Relaxed structures: P63/mmc ScTe(10-10) on P63/mmc Ti2AlC(0001)

2 cells of ScTe(10-10) on 14 of Ti2AlC(0001), with [1-210] along [5-4-10]; the film is strained by +1.9% and −2.1% in the plane and −0.2% along its normal. The learned potential PET-MAD placed the film on the substrate, for up to three pairs of terminations. DFT then relaxed up to 6 Å on each side of the interface, with the rest of the substrate held and the rest of the film rigid, and the same atoms of each slab alone.

The interface (28 Al, 28 C, 32 Sc, 32 Te and 56 Ti atoms), relaxed in r2SCAN+rVV10:
176
Lattice="-1.526 7.9293 0 -13.734 -2.6431 0 0 0 40.96" pbc="T T F"
Al -13.728 -0.883 6.709
Al -10.676 -0.883 6.709
Al -7.624 -0.883 6.709
Al -12.202 1.76 6.709
Al -9.15 1.76 6.709
Al -6.098 1.76 6.709
Al -3.046 1.76 6.709
Al -13.728 4.403 6.709
Al -10.676 4.403 6.709
Al -7.624 4.403 6.709
Al -4.572 4.403 6.709
Al -1.52 4.403 6.709
Al -6.098 7.046 6.709
Al -3.046 7.046 6.709
Ti -12.207 -1.763 8.942
Ti -9.155 -1.762 8.942
Ti -13.733 0.881 8.942
Ti -10.681 0.881 8.942
Ti -7.629 0.881 8.942
Ti -4.577 0.881 8.942
Ti -1.525 0.881 8.942
Ti -12.207 3.524 8.942
Ti -9.155 3.524 8.942
Ti -6.103 3.524 8.942
Ti -3.051 3.524 8.942
Ti -7.629 6.167 8.942
Ti -4.577 6.167 8.942
Ti -1.525 6.167 8.942
C -12.207 -0.001 10.105
C -9.155 -0.001 10.105
C -6.103 -0.001 10.105
C -3.051 -0.001 10.105
C -13.733 2.642 10.105
C -10.681 2.642 10.105
C -7.629 2.642 10.105
C -4.577 2.642 10.105
C -1.525 2.642 10.105
C -12.207 5.285 10.105
C -9.155 5.285 10.105
C -6.103 5.285 10.105
C -3.051 5.285 10.105
C -1.525 7.929 10.105
Ti -13.733 -0.882 11.251
Ti -10.681 -0.881 11.251
Ti -7.629 -0.882 11.251
Ti -4.577 -0.882 11.251
Ti -12.207 1.762 11.251
Ti -9.155 1.762 11.251
Ti -6.103 1.762 11.251
Ti -3.051 1.762 11.251
Ti -13.733 4.405 11.251
Ti -10.681 4.405 11.251
Ti -7.629 4.405 11.251
Ti -4.577 4.405 11.251
Ti -1.525 4.405 11.251
Ti -3.051 7.048 11.251
Al -12.208 -1.762 13.5
Al -9.156 -1.762 13.5
Al -13.734 0.881 13.5
Al -10.682 0.881 13.5
Al -7.63 0.881 13.5
Al -4.578 0.881 13.5
Al -1.526 0.881 13.5
Al -12.208 3.524 13.5
Al -9.156 3.524 13.5
Al -6.104 3.524 13.5
Al -3.052 3.524 13.5
Al -7.63 6.167 13.5
Al -4.578 6.167 13.5
Al -1.526 6.167 13.5
Ti -13.722 -0.883 15.724
Ti -12.173 1.757 15.731
Ti -3.087 1.783 15.741
Ti -1.537 4.424 15.747
Ti -3.05 7.043 15.739
Ti -10.64 -0.898 15.78
Ti -7.63 -0.899 15.801
Ti -9.135 1.736 15.8
Ti -6.109 1.762 15.796
Ti -13.714 4.407 15.759
Ti -10.659 4.4 15.786
Ti -7.628 4.395 15.809
Ti -4.598 4.408 15.788
Ti -6.138 7.038 15.782
C -13.723 -2.638 16.853
C -12.179 -0.025 16.851
C -3.083 0.002 16.875
C -13.721 2.647 16.877
C -10.66 2.622 16.912
C -1.532 2.658 16.869
C -3.054 5.296 16.909
C -9.143 -0.018 17.008
C -6.112 -0.001 16.97
C -7.618 2.629 16.991
C -4.598 2.66 16.96
C -12.176 5.272 16.957
C -9.158 5.268 16.986
C -6.121 5.279 17.001
Ti -13.692 0.877 17.935
Ti -1.573 0.891 17.936
Ti -12.202 -1.765 18.037
Ti -12.201 3.479 18.022
Ti -4.567 6.205 18.021
Ti -10.73 0.867 18.064
Ti -7.614 0.863 18.084
Ti -4.542 0.907 18.065
Ti -9.148 3.496 18.074
Ti -6.098 3.511 18.138
Ti -3.049 3.527 18.054
Ti -10.667 6.146 18.127
Ti -7.656 6.175 18.095
Ti -1.518 6.193 18.062
Te -0.206 0.306 20.14
Te -1.32 4.231 20.111
Te -4.643 -0.744 20.364
Te -10.596 2.574 20.385
Sc -12.539 0.314 20.8
Sc -2.727 1.57 20.799
Sc -13.35 3.795 20.841
Sc -3.434 6.026 20.848
Te -10.297 -1.587 20.868
Te -4.942 3.475 20.938
Sc -9.567 0.687 22.505
Sc -5.719 1.162 22.462
Sc -10.274 4.512 22.54
Sc -6.541 5.287 22.543
Te -0.781 2.267 22.914
Te -1.523 6.229 23.011
Sc -12.026 -1.93 23.432
Sc -3.22 3.843 23.498
Te -7.294 -1.048 23.651
Te -7.991 2.918 23.653
Sc -2.236 -0.058 23.827
Sc -13.035 1.929 23.823
Te -4.273 1.61 24.943
Te -11.816 4.265 24.947
Te -11.022 0.262 24.961
Te -5.009 5.552 24.952
Sc -9.041 -1.4 26.149
Sc -5.487 -0.685 26.15
Te -0.396 0.278 26.111
Sc -9.804 2.565 26.149
Sc -6.25 3.28 26.15
Te -1.159 4.242 26.111
Sc -12.736 -0.025 27.313
Sc -2.554 1.905 27.309
Sc -13.499 3.939 27.313
Sc -3.317 5.87 27.309
Te -7.645 0.942 27.351
Te -8.408 4.907 27.351
Te -10.678 -1.691 28.417
Te -3.852 -0.395 28.42
Te -11.441 2.274 28.417
Te -4.615 3.57 28.42
Sc -9.573 0.572 29.768
Sc -5.719 1.304 29.778
Te -0.782 2.26 29.778
Sc -10.336 4.537 29.768
Sc -6.482 5.269 29.778
Te -1.545 6.225 29.778
Te -7.268 -1.045 30.639
Te -8.031 2.92 30.639
Sc -12.218 -1.995 30.681
Sc -2.318 -0.091 30.689
Sc -12.981 1.97 30.681
Sc -3.081 3.874 30.689
Te -11.259 0.245 32.25
Te -12.022 4.209 32.25
Te -4.037 1.634 32.259
Te -4.8 5.599 32.259
Sc -8.895 -1.356 32.888
Sc -5.64 -0.729 32.889
Sc -9.658 2.609 32.888
Sc -6.403 3.236 32.889
Te -7.651 0.939 34.27
Te -8.414 4.904 34.27

The strained slab of P63/mmc ScTe(10-10) alone (32 Sc and 32 Te atoms), relaxed in r2SCAN+rVV10:
64
Lattice="-1.526 7.9293 0 -13.734 -2.6431 0 0 0 28.8" pbc="T T F"
Te -0.395 0.282 6.841
Te -1.156 4.248 6.842
Sc -12.875 -0.066 8.199
Sc -2.408 1.953 8.197
Sc -13.638 3.902 8.199
Sc -3.171 5.914 8.197
Te -10.503 -1.663 8.822
Te -4.011 -0.413 8.831
Te -11.268 2.3 8.823
Te -4.777 3.551 8.83
Sc -9.596 0.567 10.395
Sc -5.691 1.319 10.397
Te -0.776 2.264 10.448
Sc -10.359 4.532 10.394
Sc -6.454 5.285 10.397
Te -1.538 6.229 10.448
Sc -12.216 -1.996 11.304
Sc -2.299 -0.082 11.318
Sc -12.98 1.968 11.306
Sc -3.063 3.884 11.316
Te -7.261 -1.039 11.385
Te -8.024 2.926 11.384
Te -11.118 0.267 12.68
Te -4.168 1.62 12.681
Te -11.881 4.232 12.68
Te -4.932 5.584 12.682
Sc -9.037 -1.396 13.827
Sc -5.483 -0.681 13.829
Te -0.392 0.282 13.79
Sc -9.8 2.569 13.827
Sc -6.246 3.284 13.829
Te -1.155 4.246 13.79
Sc -12.732 -0.021 14.992
Te -7.641 0.946 15.029
Sc -2.55 1.909 14.988
Sc -13.495 3.943 14.992
Te -8.404 4.91 15.029
Sc -3.313 5.873 14.988
Te -10.674 -1.687 16.096
Te -3.848 -0.391 16.098
Te -11.437 2.278 16.096
Te -4.611 3.574 16.098
Sc -9.569 0.576 17.447
Sc -10.332 4.54 17.447
Sc -5.715 1.308 17.456
Te -0.778 2.264 17.456
Sc -6.478 5.273 17.456
Te -1.541 6.229 17.456
Te -7.264 -1.041 18.318
Te -8.027 2.923 18.318
Sc -12.214 -1.991 18.36
Sc -2.314 -0.087 18.368
Sc -12.977 1.973 18.36
Sc -3.077 3.878 18.368
Te -11.255 0.249 19.928
Te -4.033 1.638 19.938
Te -12.018 4.213 19.928
Te -4.796 5.603 19.938
Sc -8.891 -1.352 20.567
Sc -5.636 -0.725 20.568
Sc -9.654 2.613 20.567
Sc -6.399 3.239 20.568
Te -7.647 0.943 21.949
Te -8.41 4.907 21.949

The interface (28 Al, 28 C, 32 Sc, 32 Te and 56 Ti atoms), relaxed in r2SCAN+rVV10:
176
Lattice="-1.526 7.9293 0 -13.734 -2.6431 0 0 0 43.2" pbc="T T F"
Ti -13.733 -0.884 7.525
Ti -10.681 -0.884 7.525
Ti -7.629 -0.884 7.525
Ti -12.207 1.76 7.525
Ti -9.155 1.76 7.525
Ti -6.103 1.76 7.525
Ti -3.051 1.76 7.525
Ti -13.733 4.403 7.525
Ti -10.681 4.403 7.525
Ti -7.629 4.403 7.525
Ti -4.577 4.403 7.525
Ti -1.525 4.403 7.525
Ti -6.103 7.046 7.525
Ti -3.051 7.046 7.525
C -12.206 -0.003 8.675
C -9.154 -0.003 8.675
C -6.102 -0.003 8.675
C -3.05 -0.003 8.675
C -13.732 2.64 8.675
C -10.68 2.64 8.675
C -7.628 2.64 8.675
C -4.576 2.64 8.675
C -1.524 2.64 8.675
C -15.258 5.283 8.675
C -12.206 5.283 8.675
C -9.154 5.283 8.675
C -6.102 5.283 8.675
C -3.05 5.283 8.675
Ti -12.205 -1.765 9.823
Ti -13.731 0.878 9.823
Ti -10.679 0.878 9.823
Ti -7.627 0.878 9.823
Ti -4.575 0.878 9.823
Ti -1.523 0.878 9.823
Ti -12.205 3.522 9.823
Ti -9.153 3.522 9.823
Ti -6.101 3.522 9.823
Ti -3.049 3.522 9.823
Ti -10.679 6.165 9.823
Ti -7.627 6.165 9.823
Ti -4.575 6.165 9.823
Ti -1.523 6.165 9.823
Al -13.734 -0.881 12.082
Al -10.682 -0.881 12.082
Al -7.63 -0.881 12.082
Al -4.578 -0.881 12.082
Al -12.208 1.762 12.082
Al -9.156 1.762 12.082
Al -6.104 1.762 12.082
Al -3.052 1.762 12.082
Al -13.734 4.405 12.082
Al -10.682 4.405 12.082
Al -7.63 4.405 12.082
Al -4.578 4.405 12.082
Al -1.526 4.405 12.082
Al -3.052 7.048 12.082
Ti -10.69 0.875 14.345
Ti -7.64 0.876 14.338
Ti -12.218 3.518 14.35
Ti -9.158 3.525 14.339
Ti -10.684 6.165 14.346
Ti -7.64 6.154 14.341
Ti -12.213 -1.768 14.364
Ti -13.745 0.87 14.374
Ti -4.569 0.874 14.364
Ti -1.524 0.875 14.392
Ti -6.103 3.512 14.354
Ti -3.047 3.503 14.388
Ti -4.575 6.158 14.371
Ti -1.526 6.158 14.377
C -12.2 0.001 15.502
C -9.16 -0.004 15.483
C -6.123 -0.01 15.47
C -3.048 -0.01 15.535
C -13.732 2.636 15.511
C -10.685 2.642 15.476
C -7.641 2.641 15.482
C -4.578 2.614 15.526
C -15.251 5.28 15.52
C -12.209 5.284 15.492
C -9.16 5.285 15.49
C -6.122 5.275 15.489
C -3.053 5.262 15.517
C -1.532 2.628 15.557
Ti -10.668 -0.881 16.649
Ti -4.628 -0.888 16.617
Ti -6.14 1.739 16.634
Ti -9.168 1.765 16.628
Ti -10.678 4.403 16.628
Ti -4.616 4.379 16.649
Ti -13.696 -0.868 16.68
Ti -7.636 -0.884 16.66
Ti -3.062 1.725 16.721
Ti -12.198 1.765 16.659
Ti -13.715 4.402 16.679
Ti -7.642 4.398 16.664
Ti -1.508 4.403 16.685
Ti -3.031 7.01 16.671
Al -4.754 6.251 18.713
Al -3.134 3.829 18.841
Al -12.035 -1.832 18.946
Al -0.998 0.623 18.879
Al -5.062 0.655 18.922
Al -10.681 0.918 18.884
Al -7.809 0.889 18.89
Al -6.183 3.426 18.907
Al -12.102 3.525 18.875
Al -9.192 3.507 18.862
Al -10.695 6.141 18.895
Al -13.679 0.898 18.984
Al -7.758 6.092 18.973
Al -1.265 6.145 19.092
Te -2.978 1.483 20.673
Te -4.072 5.306 21.07
Sc -1.587 4.049 21.481
Sc -4.697 -0.776 21.645
Sc -5.457 2.785 21.74
Sc -2.34 7.54 21.679
Te -13.334 -0.516 22.592
Te -7.063 0.595 22.587
Te -7.549 4.671 22.561
Te -13.804 3.478 22.707
Te -3.494 3.363 23.93
Te -4.314 7.374 23.947
Sc -11.555 -2.135 24.117
Sc -8.52 2.495 24.113
Sc -9.271 6.285 24.147
Sc -12.268 1.598 24.153
Sc -5.069 1.05 24.841
Sc -1.308 1.738 25.042
Sc -5.763 4.978 24.963
Sc -2.072 5.752 24.954
Te -9.988 0.086 25.166
Te -10.819 4.029 25.154
Te -7.639 6.699 26.349
Te -13.925 1.401 26.362
Te -6.893 2.709 26.356
Te -14.653 5.344 26.366
Sc -11.805 -0.257 27.526
Sc -8.239 0.399 27.525
Te -3.155 1.391 27.488
Sc -12.568 3.708 27.526
Sc -9.002 4.363 27.525
Te -3.918 5.355 27.488
Te -10.404 2.055 28.727
Sc -5.318 3.046 28.689
Sc -1.755 3.703 28.686
Te -11.167 6.02 28.727
Sc -6.081 7.011 28.689
Sc -2.518 7.668 28.686
Te -13.431 -0.594 29.796
Te -6.611 0.736 29.793
Te -14.194 3.371 29.796
Te -7.374 4.701 29.793
Sc -8.476 2.427 31.145
Sc -9.239 6.392 31.145
Sc -12.327 1.677 31.154
Te -3.532 3.375 31.154
Sc -13.09 5.642 31.154
Te -4.295 7.34 31.154
Te -10.017 0.07 32.016
Te -10.78 4.035 32.016
Sc -5.068 1.025 32.057
Sc -1.233 1.762 32.066
Sc -5.831 4.99 32.057
Sc -1.996 5.727 32.066
Te -14.011 1.359 33.636
Te -6.789 2.749 33.626
Te -14.774 5.323 33.636
Te -7.552 6.714 33.626
Sc -11.646 -0.241 34.266
Sc -8.391 0.385 34.265
Sc -12.409 3.724 34.266
Sc -9.153 4.35 34.265
Te -10.398 2.054 35.647
Te -11.161 6.019 35.647
